Relaxed structures from a DFT study of Ge at the Σ17 (530)[001] symmetric tilt grain boundary in bcc Mo

They can include metastable forms and reference structures, such as a clean host or a free molecule. Learned potentials proposed many of the starting structures, and made any amorphous part.

A slab (1 Ge and 144 Mo atoms), relaxed in r2SCAN with the first 24 atoms held:
145
Lattice="9.4523 0 0 4.7262 9.186 0 0 0 38.2" pbc="T T F"
Mo 6.023 6.921 17.161
Mo 9.173 6.921 17.161
Mo 12.324 6.921 17.161
Mo 4.504 4.785 17.497
Mo 7.655 4.785 17.497
Mo 10.805 4.785 17.497
Mo 2.467 2.535 18.453
Mo 5.617 2.535 18.453
Mo 8.768 2.535 18.453
Mo 0.922 0.34 18.576
Mo 4.073 0.34 18.576
Mo 7.224 0.34 18.576
Mo 3.309 4.919 19.626
Mo 6.46 4.919 19.626
Mo 9.611 4.919 19.626
Mo 4.865 7.111 19.786
Mo 8.016 7.111 19.786
Mo 11.166 7.111 19.786
Mo 2.136 0.156 20.697
Mo 5.287 0.156 20.697
Mo 8.438 0.156 20.697
Mo 3.657 2.296 21.05
Mo 6.808 2.296 21.05
Mo 9.958 2.296 21.05
Mo 4.354 4.058 6.492
Mo 7.504 4.057 6.492
Mo 10.655 4.057 6.492
Mo 2.773 2.099 6.912
Mo 5.924 2.1 6.912
Mo 9.075 2.1 6.912
Mo 5.922 9.106 7.471
Mo 9.073 9.106 7.47
Mo 12.224 9.107 7.471
Mo 4.345 6.978 7.934
Mo 7.496 6.978 7.934
Mo 10.647 6.978 7.934
Mo 2.772 4.777 8.415
Mo 5.923 4.777 8.415
Mo 9.074 4.777 8.415
Mo 4.349 2.585 9.036
Mo 7.499 2.585 9.036
Mo 10.65 2.585 9.036
Mo 2.77 0.432 9.539
Mo 5.921 0.432 9.539
Mo 9.071 0.432 9.539
Mo 5.922 7.447 10.055
Mo 9.073 7.447 10.055
Mo 12.224 7.447 10.055
Mo 4.35 5.301 10.603
Mo 7.501 5.301 10.603
Mo 10.652 5.301 10.603
Mo 2.771 3.144 11.171
Mo 5.921 3.143 11.17
Mo 9.072 3.144 11.171
Mo 1.195 0.974 11.714
Mo 4.346 0.974 11.714
Mo 7.497 0.974 11.714
Mo 4.346 8.009 12.229
Mo 7.497 8.009 12.229
Mo 10.648 8.009 12.229
Mo 5.926 5.856 12.776
Mo 9.076 5.856 12.776
Mo 12.227 5.856 12.776
Mo 4.348 3.684 13.319
Mo 7.499 3.684 13.319
Mo 10.65 3.685 13.319
Mo 2.765 1.529 13.871
Mo 5.916 1.529 13.871
Mo 9.067 1.529 13.871
Mo 5.919 8.548 14.402
Mo 9.069 8.548 14.402
Mo 12.22 8.548 14.402
Mo 4.373 6.406 14.927
Mo 7.523 6.405 14.927
Mo 10.674 6.405 14.927
Mo 2.802 4.208 15.452
Mo 5.952 4.208 15.453
Mo 9.103 4.208 15.452
Mo 1.131 2.083 16.062
Mo 4.282 2.083 16.062
Mo 7.433 2.083 16.061
Mo 7.426 9.074 16.515
Mo 10.577 9.074 16.515
Mo 13.728 9.074 16.515
Mo 5.073 4.443 21.68
Mo 8.223 4.442 21.681
Mo 11.375 4.442 21.681
Mo 3.503 6.641 22.147
Mo 6.654 6.64 22.146
Mo 9.805 6.639 22.149
Mo 5.165 8.767 22.747
Mo 8.315 8.765 22.745
Mo 11.467 8.764 22.745
Mo 2.01 1.773 23.276
Mo 5.162 1.776 23.277
Mo 8.313 1.774 23.277
Mo 3.559 3.92 23.8
Mo 6.713 3.919 23.8
Mo 9.862 3.917 23.802
Mo 5.134 6.084 24.33
Mo 8.284 6.083 24.333
Mo 11.434 6.084 24.332
Mo 6.716 8.239 24.885
Mo 9.866 8.237 24.884
Mo 13.017 8.239 24.885
Mo 3.565 1.222 25.423
Mo 6.718 1.222 25.423
Mo 9.868 1.225 25.429
Mo 1.987 3.382 25.973
Mo 5.138 3.387 25.972
Mo 8.288 3.383 25.973
Mo 3.561 5.535 26.494
Mo 6.714 5.535 26.493
Mo 9.863 5.525 26.494
Mo 5.136 7.702 27.039
Mo 8.288 7.695 27.041
Mo 11.437 7.694 27.039
Mo 1.999 0.677 27.594
Mo 5.142 0.663 27.584
Mo 8.284 0.677 27.594
Mo 3.575 2.82 28.128
Mo 6.701 2.818 28.129
Mo 9.863 2.818 28.151
Mo 5.137 5.007 28.676
Mo 8.288 4.978 28.681
Mo 11.437 4.978 28.681
Mo 6.723 7.149 29.183
Mo 9.867 7.12 29.174
Mo 13.007 7.147 29.183
Mo 0.414 0.137 29.765
Mo 3.576 0.143 29.784
Mo 6.702 0.139 29.784
Mo 5.138 2.353 30.22
Mo 2.053 2.33 30.282
Mo 8.223 2.332 30.288
Mo 3.562 4.5 30.737
Mo 6.715 4.497 30.742
Mo 9.862 4.448 30.813
Mo 8.312 6.631 31.286
Mo 11.419 6.633 31.292
Mo 5.141 6.684 31.287
Mo 9.866 8.573 31.738
Mo 6.707 8.728 31.722
Mo 13.031 8.719 31.722
Ge 9.864 1.651 32.17

A slab (1 Ge and 143 Mo atoms), relaxed in r2SCAN with the first 24 atoms held:
144
Lattice="9.4523 0 0 4.7262 9.186 0 0 0 38.2" pbc="T T F"
Mo 6.023 6.921 17.161
Mo 9.173 6.921 17.161
Mo 12.324 6.921 17.161
Mo 4.504 4.785 17.497
Mo 7.655 4.785 17.497
Mo 10.805 4.785 17.497
Mo 2.467 2.535 18.453
Mo 5.617 2.535 18.453
Mo 8.768 2.535 18.453
Mo 0.922 0.34 18.576
Mo 4.073 0.34 18.576
Mo 7.224 0.34 18.576
Mo 3.309 4.919 19.626
Mo 6.46 4.919 19.626
Mo 9.611 4.919 19.626
Mo 4.865 7.111 19.786
Mo 8.016 7.111 19.786
Mo 11.166 7.111 19.786
Mo 2.136 0.156 20.697
Mo 5.287 0.156 20.697
Mo 8.438 0.156 20.697
Mo 3.657 2.296 21.05
Mo 6.808 2.296 21.05
Mo 9.958 2.296 21.05
Mo 4.354 4.058 6.493
Mo 7.505 4.057 6.492
Mo 10.655 4.057 6.492
Mo 2.774 2.1 6.913
Mo 5.924 2.1 6.913
Mo 9.075 2.1 6.912
Mo 5.923 9.106 7.471
Mo 9.073 9.106 7.471
Mo 12.224 9.106 7.471
Mo 4.346 6.978 7.935
Mo 7.496 6.978 7.935
Mo 10.647 6.978 7.934
Mo 2.773 4.777 8.416
Mo 5.923 4.777 8.416
Mo 9.074 4.777 8.416
Mo 4.349 2.585 9.036
Mo 7.5 2.585 9.036
Mo 10.651 2.585 9.036
Mo 2.77 0.432 9.54
Mo 5.921 0.432 9.54
Mo 9.072 0.432 9.54
Mo 5.923 7.447 10.055
Mo 9.073 7.447 10.055
Mo 12.224 7.447 10.055
Mo 4.351 5.301 10.603
Mo 7.501 5.301 10.603
Mo 10.652 5.301 10.603
Mo 2.771 3.143 11.171
Mo 5.922 3.144 11.171
Mo 9.072 3.144 11.171
Mo 1.195 0.974 11.714
Mo 4.346 0.974 11.714
Mo 7.497 0.974 11.714
Mo 4.346 8.009 12.23
Mo 7.497 8.009 12.23
Mo 10.648 8.009 12.23
Mo 5.926 5.856 12.777
Mo 9.077 5.856 12.777
Mo 12.227 5.856 12.777
Mo 4.349 3.685 13.319
Mo 7.499 3.685 13.319
Mo 10.65 3.685 13.319
Mo 2.766 1.529 13.872
Mo 5.917 1.529 13.872
Mo 9.067 1.529 13.872
Mo 5.919 8.548 14.403
Mo 9.07 8.548 14.402
Mo 12.221 8.548 14.402
Mo 4.373 6.406 14.928
Mo 7.524 6.406 14.927
Mo 10.674 6.406 14.927
Mo 2.801 4.208 15.453
Mo 5.952 4.208 15.453
Mo 9.103 4.208 15.453
Mo 1.131 2.083 16.062
Mo 4.282 2.083 16.062
Mo 7.432 2.083 16.062
Mo 7.425 9.074 16.515
Mo 10.576 9.075 16.516
Mo 13.727 9.075 16.516
Mo 5.071 4.44 21.679
Mo 8.223 4.441 21.68
Mo 11.373 4.441 21.68
Mo 9.804 6.641 22.145
Mo 3.501 6.639 22.152
Mo 6.654 6.64 22.152
Mo 5.162 8.761 22.74
Mo 8.313 8.767 22.747
Mo 11.464 8.768 22.747
Mo 2.009 1.773 23.278
Mo 5.16 1.775 23.279
Mo 8.312 1.774 23.278
Mo 3.558 3.917 23.8
Mo 6.709 3.917 23.799
Mo 9.86 3.925 23.798
Mo 5.13 6.082 24.331
Mo 8.281 6.083 24.33
Mo 11.431 6.084 24.33
Mo 6.712 8.239 24.889
Mo 9.863 8.235 24.885
Mo 13.012 8.239 24.89
Mo 3.564 1.225 25.432
Mo 6.715 1.225 25.429
Mo 9.865 1.228 25.416
Mo 1.984 3.377 25.965
Mo 5.133 3.38 25.974
Mo 8.282 3.378 25.969
Mo 3.558 5.529 26.491
Mo 6.707 5.529 26.49
Mo 9.858 5.54 26.51
Mo 5.132 7.7 27.037
Mo 8.286 7.696 27.037
Mo 11.433 7.699 27.038
Mo 1.98 0.669 27.589
Mo 5.137 0.664 27.578
Mo 8.293 0.667 27.591
Mo 9.86 2.82 28.144
Mo 3.561 2.825 28.152
Mo 6.702 2.824 28.15
Mo 5.13 4.978 28.675
Mo 8.28 4.987 28.655
Mo 11.434 4.988 28.655
Mo 6.705 7.131 29.179
Mo 13.015 7.131 29.179
Mo 9.858 7.178 29.227
Mo 3.528 0.167 29.746
Mo 0.406 0.146 29.81
Mo 6.737 0.168 29.751
Mo 5.135 2.283 30.265
Mo 1.964 2.377 30.254
Mo 8.303 2.378 30.258
Mo 9.853 4.435 30.753
Mo 3.56 4.469 30.758
Mo 6.702 4.469 30.758
Mo 8.258 6.586 31.232
Mo 11.463 6.594 31.224
Mo 5.134 6.674 31.277
Mo 6.715 8.643 31.713
Mo 13.004 8.653 31.714
Ge 9.855 8.679 31.762

A slab (1 Ge and 143 Mo atoms), relaxed in r2SCAN with the first 24 atoms held:
144
Lattice="9.4523 0 0 4.7262 9.186 0 0 0 38.2" pbc="T T F"
Mo 6.023 6.921 17.161
Mo 9.173 6.921 17.161
Mo 12.324 6.921 17.161
Mo 4.504 4.785 17.497
Mo 7.655 4.785 17.497
Mo 10.805 4.785 17.497
Mo 2.467 2.535 18.453
Mo 5.617 2.535 18.453
Mo 8.768 2.535 18.453
Mo 0.922 0.34 18.576
Mo 4.073 0.34 18.576
Mo 7.224 0.34 18.576
Mo 3.309 4.919 19.626
Mo 6.46 4.919 19.626
Mo 9.611 4.919 19.626
Mo 4.865 7.111 19.786
Mo 8.016 7.111 19.786
Mo 11.166 7.111 19.786
Mo 2.136 0.156 20.697
Mo 5.287 0.156 20.697
Mo 8.438 0.156 20.697
Mo 3.657 2.296 21.05
Mo 6.808 2.296 21.05
Mo 9.958 2.296 21.05
Mo 4.353 4.058 6.492
Mo 7.504 4.058 6.492
Mo 10.655 4.058 6.492
Mo 2.773 2.101 6.912
Mo 5.923 2.101 6.912
Mo 9.074 2.102 6.912
Mo 5.922 9.108 7.471
Mo 9.073 9.108 7.471
Mo 12.223 9.108 7.471
Mo 4.345 6.979 7.934
Mo 7.495 6.979 7.934
Mo 10.646 6.979 7.934
Mo 2.772 4.779 8.416
Mo 5.923 4.779 8.416
Mo 9.073 4.779 8.416
Mo 4.348 2.586 9.036
Mo 7.499 2.586 9.037
Mo 10.649 2.586 9.036
Mo 2.769 0.433 9.54
Mo 5.92 0.433 9.54
Mo 9.071 0.433 9.54
Mo 5.922 7.448 10.055
Mo 9.073 7.448 10.055
Mo 12.223 7.448 10.055
Mo 4.35 5.302 10.603
Mo 7.501 5.302 10.603
Mo 10.651 5.302 10.603
Mo 2.77 3.145 11.171
Mo 5.921 3.145 11.171
Mo 9.072 3.145 11.171
Mo 1.195 0.975 11.714
Mo 4.345 0.975 11.714
Mo 7.496 0.975 11.714
Mo 4.346 8.01 12.229
Mo 7.496 8.01 12.23
Mo 10.647 8.01 12.229
Mo 5.925 5.857 12.777
Mo 9.076 5.857 12.777
Mo 12.227 5.857 12.777
Mo 4.348 3.685 13.319
Mo 7.498 3.686 13.319
Mo 10.649 3.685 13.319
Mo 2.765 1.53 13.871
Mo 5.916 1.53 13.872
Mo 9.067 1.53 13.872
Mo 5.918 8.549 14.403
Mo 9.069 8.549 14.402
Mo 12.22 8.549 14.402
Mo 4.373 6.406 14.927
Mo 7.523 6.406 14.928
Mo 10.674 6.406 14.927
Mo 2.802 4.208 15.452
Mo 5.953 4.209 15.453
Mo 9.103 4.209 15.453
Mo 1.131 2.083 16.062
Mo 4.282 2.083 16.062
Mo 7.432 2.083 16.062
Mo 7.426 9.075 16.515
Mo 10.576 9.075 16.515
Mo 13.727 9.075 16.515
Mo 5.074 4.437 21.673
Mo 8.224 4.439 21.681
Mo 11.376 4.44 21.681
Mo 3.504 6.638 22.148
Mo 6.651 6.637 22.149
Mo 9.804 6.638 22.15
Mo 5.164 8.771 22.746
Mo 8.315 8.763 22.745
Mo 11.465 8.764 22.746
Mo 2.012 1.771 23.278
Mo 5.163 1.772 23.274
Mo 8.313 1.77 23.278
Mo 3.56 3.917 23.804
Mo 6.712 3.916 23.804
Mo 9.863 3.912 23.798
Mo 5.135 6.081 24.318
Mo 8.285 6.08 24.331
Mo 11.435 6.08 24.331
Mo 6.715 8.231 24.885
Mo 9.866 8.237 24.884
Mo 13.017 8.231 24.885
Mo 3.567 1.222 25.424
Mo 6.718 1.222 25.425
Mo 9.868 1.228 25.443
Mo 1.986 3.374 25.969
Mo 5.138 3.378 25.975
Mo 8.29 3.375 25.969
Mo 3.565 5.525 26.492
Mo 6.708 5.524 26.49
Mo 9.865 5.522 26.473
Mo 5.138 7.69 27.034
Mo 8.287 7.697 27.029
Mo 11.444 7.697 27.029
Mo 1.996 0.662 27.589
Mo 5.142 0.659 27.601
Mo 8.291 0.662 27.587
Mo 3.56 2.806 28.142
Mo 6.717 2.806 28.141
Mo 9.866 2.843 28.18
Mo 8.281 4.982 28.642
Mo 11.448 4.984 28.642
Mo 5.138 4.978 28.685
Mo 6.715 7.142 29.171
Mo 9.866 7.109 29.158
Mo 13.019 7.143 29.17
Mo 0.414 0.125 29.794
Mo 3.568 0.148 29.777
Mo 6.71 0.149 29.778
Mo 2.013 2.309 30.229
Mo 8.261 2.302 30.233
Mo 5.139 2.342 30.262
Mo 3.539 4.455 30.734
Mo 6.743 4.453 30.733
Ge 9.859 4.407 30.924
Mo 8.294 6.686 31.238
Mo 11.436 6.687 31.239
Mo 5.141 6.659 31.304
Mo 6.702 8.579 31.749
Mo 13.037 8.58 31.746
Mo 9.869 8.693 31.688
